Relaxed structures from a DFT study of these cases:
- Mo(CO)6 adsorbed on a full inhibitor layer of butylamine (bound by BuNH2 → C4H11N*; 1.7 per nm²) on amorphous Si3N4 with 4.3 NH2 and 4.3 NH per nm²
- the reaction Mo(CO)6 → MoC6O6(NH2)* (in which the surface's Si-N bond parts, with what it took from the surface in brackets) at a full inhibitor layer of butylamine (bound by BuNH2 → C4H11N*; 1.7 per nm²) on amorphous Si3N4 with 4.3 NH2 and 4.3 NH per nm²
- the reaction Mo(CO)6 → Mo(CO)5* + CO at a full inhibitor layer of butylamine (bound by BuNH2 → C4H11N*; 1.7 per nm²) on amorphous Si3N4 with 4.3 NH2 and 4.3 NH per nm²
- Mo(CO)6 adsorbed on a full inhibitor layer of butylamine (bound by BuNH2 → C4H11N*; 1.7 per nm²), less one molecule per cell, on amorphous Si3N4 with 4.3 NH2 and 4.3 NH per nm²
- the reaction Mo(CO)6 → Mo(CO)5* + CO at a full inhibitor layer of butylamine (bound by BuNH2 → C4H11N*; 1.7 per nm²), less one molecule per cell, on amorphous Si3N4 with 4.3 NH2 and 4.3 NH per nm²
- the reaction Mo(CO)6 → MoC6O6(NH2)* (in which the surface's Si-N bond parts, with what it took from the surface in brackets) at a full inhibitor layer of butylamine (bound by BuNH2 → C4H11N*; 1.7 per nm²), less one molecule per cell, on amorphous Si3N4 with 4.3 NH2 and 4.3 NH per nm²

They can include metastable forms and reference structures, such as a clean host or a free molecule. Learned potentials proposed many of the starting structures, and made any amorphous part.

A slab (C10H39MoN47O6Si31), relaxed in r2SCAN+rVV10 with the first 39 atoms held:
134
Lattice="10.7284 0 0 0.5929 10.8538 0 0 0 30" pbc="T T F"
H 2.188 4.547 6
H 5.754 2.33 6.18
H 10.494 4.261 6.169
H 3.997 7.335 6.398
H 6.981 8.052 6.418
H 3.483 2.948 6.589
H 6.258 10.457 6.727
H 5.228 4.859 6.786
Si 1.007 4.577 6.898
H 1.956 8.568 7.009
H 10.335 1.802 7.178
N 3.734 6.919 7.282
Si 5.192 1.868 7.478
N 3.711 2.662 7.536
N 8.811 6.255 7.483
H 2.967 10.382 7.474
N 5.474 0.144 7.553
H 8.732 0.884 7.606
H 11.187 8.916 7.608
N 0.959 6.191 7.706
Si 7.428 7.49 7.714
N 8.138 0.096 7.828
Si 4.791 5.75 7.882
Si 2.231 7.385 7.867
N 10.335 8.554 8.019
N 1.193 3.546 8.275
Si 10.277 6.88 8.401
N 3.258 10.443 8.433
Si 10.619 2.415 8.501
N 6.178 6.616 8.522
Si 6.697 0.455 8.707
N 6.376 2.136 8.839
Si 2.889 3.427 8.774
Si 9.291 9.658 8.783
Si 8.696 4.95 8.914
N 7.897 8.588 8.904
N 9.094 3.269 8.985
N 3.942 4.813 9.137
N 2.371 7.853 9.543
Si 2.204 0.782 9.613
N 0.485 1.079 9.559
Si 3.505 9.247 9.624
Si 7.533 2.999 9.782
N 9.816 5.941 9.777
N 7.292 4.716 9.937
N 3.034 2.247 10.036
N 5.028 8.66 10.025
Si 6.714 8.973 10.105
Si 6.476 6.224 10.235
N 7.015 10.67 10.292
N 9.582 10.436 10.394
Si 3.976 5.03 10.846
N 3.293 10.52 10.815
Si 10.523 0.108 10.933
Si 1.965 7.037 11.103
N 8.084 2.143 11.185
N 5.062 6.237 11.25
N 7.06 7.651 11.189
Si 7.725 0.408 11.261
N 2.359 5.301 11.333
Si 10.025 5.691 11.442
N 4.646 3.688 11.63
Si 4.747 7.9 11.615
Si 3.618 2.378 11.689
N 0.881 9.544 11.749
N 10.567 4.052 11.801
N 0.383 6.975 11.773
Si 9.52 2.667 12.144
N 3.064 7.95 12.129
N 10.525 1.258 12.25
Si 4.164 10.568 12.287
N 4.516 1.109 12.433
H 5.271 3.868 12.402
Si 1.466 4.222 12.407
N 8.668 5.874 12.45
Si 10.581 8.41 12.633
N 2.195 2.652 12.687
Si 7.931 7.409 12.7
N 5.166 9.217 12.683
H 6.15 9.462 12.669
N 7.251 0.253 12.924
Si 2.09 9.203 12.931
H 8.393 5.08 13.015
N 9.008 8.629 13.011
Si 1.219 1.301 13.285
H 8.207 10.189 13.293
N 2.834 10.698 13.405
Si 5.87 1.071 13.487
N 8.869 3.047 13.716
H 1.568 6.097 13.8
N 1.365 5.108 13.978
H 6.01 6.745 13.954
N 6.829 7.331 14.034
N 1.013 8.403 13.997
H 8.481 2.207 14.136
H 6.907 3.14 14.147
N 6.078 2.565 14.24
H 0.38 5.146 14.232
H 9.58 3.375 14.361
H 5.283 3.068 14.6
H 5.882 9.829 14.589
N 0.556 1.596 14.847
H 7.286 7.084 14.904
H 0.734 8.851 14.859
N 5.885 10.811 14.905
H 10.352 1.222 14.954
H 4.304 0.178 15.063
H 8.028 0.249 15.482
H 1.111 1.323 15.644
O 5.412 5.363 15.64
H 8.058 9.453 15.585
C 4.265 5.251 15.695
O 3.381 1.868 16.025
C 2.933 2.937 15.973
Mo 2.338 4.837 16.12
C 8.037 10.417 16.106
C 6.016 0.057 16.215
H 5.971 1.098 16.532
C 2.042 6.843 16.558
C 0.492 4.215 16.794
H 10.747 10.341 16.754
H 10.072 8.718 16.886
H 6.05 10.305 16.932
O 2.038 7.912 16.967
O 10.244 3.817 17.241
C 10.1 9.701 17.361
C 8.698 10.282 17.472
H 8.139 0.405 17.966
C 2.962 4.713 17.978
H 8.084 9.635 18.108
H 10.573 9.587 18.336
O 3.328 4.632 19.069
O 3.653 9.43 21.787
C 3.872 9.666 22.866

A slab (C9H39MoN47O5Si31), relaxed in r2SCAN+rVV10 with the first 39 atoms held:
132
Lattice="10.7284 0 0 0.5929 10.8538 0 0 0 30" pbc="T T F"
H 2.188 4.547 6
H 5.754 2.33 6.18
H 10.494 4.261 6.169
H 3.997 7.335 6.398
H 6.981 8.052 6.417
H 3.483 2.948 6.589
H 6.258 10.457 6.727
H 5.228 4.859 6.786
Si 1.007 4.577 6.898
H 1.956 8.568 7.009
H 10.335 1.802 7.178
N 3.734 6.919 7.282
Si 5.192 1.868 7.478
N 3.711 2.662 7.536
N 8.811 6.255 7.483
H 2.967 10.382 7.474
N 5.474 0.144 7.553
H 8.732 0.884 7.606
H 11.187 8.916 7.608
N 0.959 6.191 7.706
Si 7.428 7.49 7.714
N 8.138 0.096 7.828
Si 4.791 5.75 7.882
Si 2.231 7.385 7.867
N 10.335 8.554 8.019
N 1.193 3.546 8.275
Si 10.277 6.88 8.401
N 3.258 10.443 8.433
Si 10.619 2.415 8.501
N 6.178 6.616 8.522
Si 6.697 0.455 8.707
N 6.376 2.136 8.839
Si 2.889 3.427 8.774
Si 9.291 9.658 8.783
Si 8.696 4.95 8.914
N 7.897 8.588 8.904
N 9.094 3.269 8.985
N 3.942 4.813 9.137
N 2.371 7.853 9.543
Si 2.205 0.782 9.613
N 0.485 1.079 9.559
Si 3.505 9.247 9.624
Si 7.533 2.999 9.782
N 9.815 5.941 9.778
N 7.293 4.716 9.938
N 3.035 2.247 10.036
N 5.028 8.66 10.023
Si 6.713 8.973 10.105
Si 6.476 6.224 10.236
N 7.015 10.67 10.292
N 9.582 10.436 10.393
Si 3.976 5.03 10.846
N 3.294 10.521 10.815
Si 10.523 0.108 10.932
Si 1.965 7.037 11.103
N 8.084 2.143 11.185
N 5.062 6.237 11.249
N 7.058 7.652 11.19
Si 7.726 0.408 11.261
N 2.359 5.3 11.333
Si 10.024 5.692 11.443
N 4.645 3.688 11.63
Si 4.747 7.9 11.614
Si 3.619 2.378 11.69
N 0.883 9.545 11.748
N 10.565 4.053 11.801
N 0.383 6.975 11.773
Si 9.519 2.668 12.144
N 3.064 7.949 12.129
N 10.525 1.258 12.25
Si 4.164 10.568 12.287
N 4.516 1.108 12.435
H 5.274 3.868 12.4
Si 1.465 4.221 12.406
N 8.668 5.878 12.453
Si 10.583 8.411 12.632
N 2.195 2.652 12.686
Si 7.931 7.413 12.701
N 5.166 9.217 12.682
H 6.15 9.462 12.668
N 7.253 0.253 12.923
Si 2.091 9.203 12.931
H 8.389 5.082 13.014
N 9.009 8.633 13.008
Si 1.218 1.3 13.284
H 8.209 10.188 13.291
N 2.834 10.698 13.405
Si 5.871 1.069 13.488
N 8.868 3.047 13.716
H 1.577 6.094 13.801
N 1.365 5.107 13.977
H 6.007 6.767 13.964
N 6.832 7.345 14.04
N 1.013 8.404 13.997
H 8.481 2.207 14.136
N 6.076 2.562 14.242
H 6.905 3.138 14.151
H 0.379 5.153 14.228
H 9.577 3.379 14.36
H 5.278 3.068 14.592
H 5.924 9.816 14.597
N 0.555 1.595 14.846
H 7.294 7.09 14.905
H 0.735 8.853 14.858
N 5.897 10.799 14.906
H 10.349 1.226 14.951
H 4.309 0.139 15.055
H 8.021 0.281 15.476
H 1.107 1.316 15.643
O 5.4 5.372 15.63
H 8.088 9.477 15.641
C 4.255 5.253 15.694
O 3.38 1.86 16.015
C 2.933 2.929 15.967
Mo 2.331 4.827 16.121
C 8.047 10.46 16.127
C 6.016 0.072 16.22
H 5.95 1.116 16.525
C 2.017 6.828 16.565
C 0.487 4.198 16.792
H 10.755 10.455 16.762
H 6.057 10.318 16.941
O 1.997 7.895 16.98
H 10.117 8.828 16.988
O 10.241 3.797 17.24
C 10.125 9.836 17.408
C 8.712 10.393 17.496
H 8.133 0.537 17.947
C 2.95 4.7 17.98
H 8.112 9.762 18.16
H 10.605 9.787 18.385
O 3.309 4.621 19.073

A slab (C4H39N47Si31), relaxed in r2SCAN+rVV10 with the first 39 atoms held:
121
Lattice="10.7284 0 0 0.5929 10.8538 0 0 0 25" pbc="T T F"
H 2.188 4.547 6
H 5.754 2.33 6.18
H 10.494 4.261 6.169
H 3.997 7.335 6.398
H 6.981 8.052 6.418
H 3.483 2.948 6.589
H 6.258 10.457 6.727
H 5.228 4.859 6.786
Si 1.007 4.577 6.898
H 1.956 8.568 7.009
H 10.335 1.802 7.179
N 3.734 6.919 7.282
Si 5.192 1.868 7.478
N 3.711 2.662 7.536
N 8.811 6.255 7.483
H 2.967 10.382 7.474
N 5.474 0.144 7.553
H 8.732 0.884 7.606
H 11.187 8.916 7.608
N 0.959 6.191 7.706
Si 7.428 7.49 7.714
N 8.138 0.096 7.828
Si 4.791 5.75 7.882
Si 2.231 7.385 7.867
N 10.335 8.554 8.019
N 1.193 3.546 8.275
Si 10.277 6.88 8.401
N 3.258 10.443 8.433
Si 10.619 2.415 8.501
N 6.178 6.616 8.522
Si 6.697 0.455 8.707
N 6.376 2.136 8.839
Si 2.889 3.427 8.774
Si 9.291 9.658 8.783
Si 8.696 4.95 8.914
N 7.897 8.588 8.904
N 9.094 3.269 8.985
N 3.942 4.813 9.137
N 2.371 7.853 9.543
Si 2.203 0.78 9.613
N 0.485 1.086 9.58
Si 3.498 9.246 9.627
Si 7.54 2.995 9.787
N 9.81 5.956 9.779
N 7.296 4.715 9.948
N 3.055 2.233 10.009
N 5.026 8.681 10.047
Si 6.715 8.969 10.105
Si 6.456 6.215 10.226
N 7.023 10.666 10.293
N 9.59 10.439 10.4
Si 3.954 5.036 10.836
N 3.284 10.517 10.82
Si 10.529 0.112 10.963
Si 1.956 7.036 11.131
N 8.098 2.137 11.197
N 5.035 6.241 11.217
N 7.03 7.641 11.189
Si 7.732 0.404 11.263
N 2.336 5.3 11.311
Si 10.026 5.679 11.439
Si 3.637 2.379 11.65
N 4.653 3.697 11.602
Si 4.758 7.89 11.626
N 10.557 4.03 11.718
N 11.104 6.954 11.832
N 0.86 9.531 11.768
Si 9.548 2.655 12.161
N 3.069 7.955 12.151
N 10.551 1.245 12.306
Si 4.167 10.567 12.286
N 4.531 1.111 12.404
H 5.295 3.897 12.353
Si 1.439 4.193 12.369
N 8.687 5.844 12.479
N 2.217 2.647 12.612
H 6.165 9.501 12.615
Si 7.894 7.346 12.695
Si 10.549 8.413 12.663
N 5.194 9.213 12.726
H 8.207 5.008 12.783
N 7.245 0.236 12.926
Si 2.077 9.21 12.939
N 8.953 8.583 13.004
Si 1.291 1.329 13.311
H 8.183 10.16 13.282
Si 5.891 1.121 13.447
N 2.851 10.691 13.407
N 8.967 3.074 13.756
N 6.727 6.976 13.937
N 1.263 4.786 14.001
H 0.884 5.726 14.047
N 0.934 8.593 14.033
H 7.096 3.062 14.053
N 6.181 2.614 14.17
H 9.57 3.759 14.2
H 5.995 7.635 14.16
H 8.915 2.258 14.357
H 5.435 3.258 14.382
H 2.124 4.765 14.536
H 5.569 10.028 14.536
H 1.084 7.898 14.747
H 7.131 6.612 14.79
N 5.182 0.121 14.899
N 1.017 1.744 14.953
H 4.251 0.514 15.075
H 0.732 2.697 15.139
H 7.704 9.25 15.393
H 8.559 10.768 15.431
H 0.517 1.082 15.53
C 7.856 10.152 15.999
C 5.951 0.036 16.179
H 6.108 1.059 16.525
H 9.623 8.107 16.52
H 10.514 9.61 16.567
H 5.909 10.373 16.905
C 9.793 9.004 17.12
C 8.486 9.759 17.329
H 7.783 9.134 17.893
H 8.66 10.653 17.939
H 10.243 8.708 18.069

A slab (C10H39MoN47O6Si31), relaxed in r2SCAN+rVV10 with the first 39 atoms held:
134
Lattice="10.7284 0 0 0.5929 10.8538 0 0 0 30" pbc="T T F"
H 2.188 4.547 6
H 5.754 2.33 6.18
H 10.494 4.261 6.169
H 3.997 7.335 6.398
H 6.981 8.052 6.417
H 3.483 2.948 6.589
H 6.258 10.457 6.727
H 5.228 4.859 6.786
Si 1.007 4.577 6.898
H 1.956 8.568 7.009
H 10.335 1.802 7.178
N 3.734 6.919 7.282
Si 5.192 1.868 7.478
N 3.711 2.662 7.536
N 8.811 6.255 7.483
H 2.967 10.382 7.474
N 5.474 0.144 7.553
H 8.732 0.884 7.606
H 11.187 8.916 7.608
N 0.959 6.191 7.706
Si 7.428 7.49 7.714
N 8.138 0.096 7.828
Si 4.791 5.75 7.882
Si 2.231 7.385 7.867
N 10.335 8.554 8.019
N 1.193 3.546 8.275
Si 10.277 6.88 8.401
N 3.258 10.443 8.433
Si 10.619 2.415 8.501
N 6.178 6.616 8.522
Si 6.697 0.455 8.707
N 6.376 2.136 8.839
Si 2.889 3.427 8.774
Si 9.291 9.658 8.783
Si 8.696 4.95 8.914
N 7.897 8.588 8.904
N 9.094 3.269 8.985
N 3.942 4.813 9.137
N 2.371 7.853 9.543
Si 2.206 0.78 9.614
N 0.488 1.091 9.582
Si 3.501 9.248 9.629
Si 7.54 2.994 9.79
N 9.809 5.955 9.78
N 7.293 4.715 9.944
N 3.059 2.236 10.009
N 5.028 8.677 10.032
Si 6.713 8.975 10.101
Si 6.459 6.216 10.229
N 7.02 10.67 10.292
N 9.587 10.448 10.397
Si 3.971 5.028 10.829
N 3.3 10.523 10.819
Si 10.525 0.115 10.963
Si 1.96 7.057 11.129
N 8.095 2.142 11.203
N 5.037 6.237 11.225
N 7.005 7.651 11.198
Si 7.726 0.404 11.271
N 2.359 5.307 11.344
Si 10.019 5.694 11.446
N 4.652 3.694 11.611
Si 4.784 7.9 11.619
Si 3.641 2.374 11.651
N 10.546 4.036 11.728
N 0.382 6.958 11.815
N 0.87 9.534 11.757
N 3.085 7.959 12.144
Si 9.533 2.651 12.18
N 10.542 1.247 12.31
H 5.331 3.845 12.344
Si 1.432 4.171 12.3
Si 4.169 10.57 12.295
N 4.526 1.117 12.422
N 8.667 5.856 12.465
N 2.2 2.65 12.59
H 6.172 9.525 12.62
Si 7.893 7.367 12.701
Si 10.556 8.414 12.657
N 5.203 9.224 12.718
H 8.215 5.026 12.821
N 7.23 0.257 12.93
Si 2.079 9.208 12.939
N 8.958 8.604 12.961
Si 1.287 1.323 13.312
H 8.185 10.209 13.318
H 3.53 5.487 13.402
N 2.845 10.691 13.401
Si 5.883 1.141 13.475
N 8.979 3.093 13.772
O 1.215 4.79 13.895
N 6.736 7.021 13.966
N 0.94 8.572 14.02
N 6.161 2.66 14.132
H 7.087 3.089 14.094
H 9.531 3.83 14.197
H 6.051 7.737 14.169
H 8.945 2.309 14.414
N 3.283 5.487 14.386
H 5.436 3.239 14.528
H 5.661 10.028 14.598
H 1.097 7.824 14.678
C 2.043 5.254 14.811
H 7.206 6.773 14.83
N 5.212 0.136 14.936
N 1.046 1.735 14.945
H 3.947 5.914 15.01
H 4.256 0.467 15.107
H 0.757 2.668 15.193
H 8.064 9.63 15.438
H 7.976 0.45 15.536
H 0.656 1.048 15.575
O 9.392 6.95 16.052
C 8.004 10.529 16.064
C 5.973 0.126 16.233
C 10.427 6.547 16.343
H 10.468 9.511 16.441
H 5.927 1.139 16.634
C 2.548 7.356 16.824
O 3.186 8.31 16.774
Mo 1.434 5.642 16.929
H 6.025 10.316 16.912
H 10.01 0.288 17.108
C 0.226 4.02 17.147
O 10.211 3.161 17.334
C 10.181 10.148 17.281
C 3.052 4.477 17.365
C 8.665 10.243 17.41
O 3.943 3.77 17.523
H 8.26 9.309 17.812
H 7.814 0.175 18.128
H 10.638 9.753 18.19
C 1.052 6.086 18.865
O 0.862 6.358 19.964
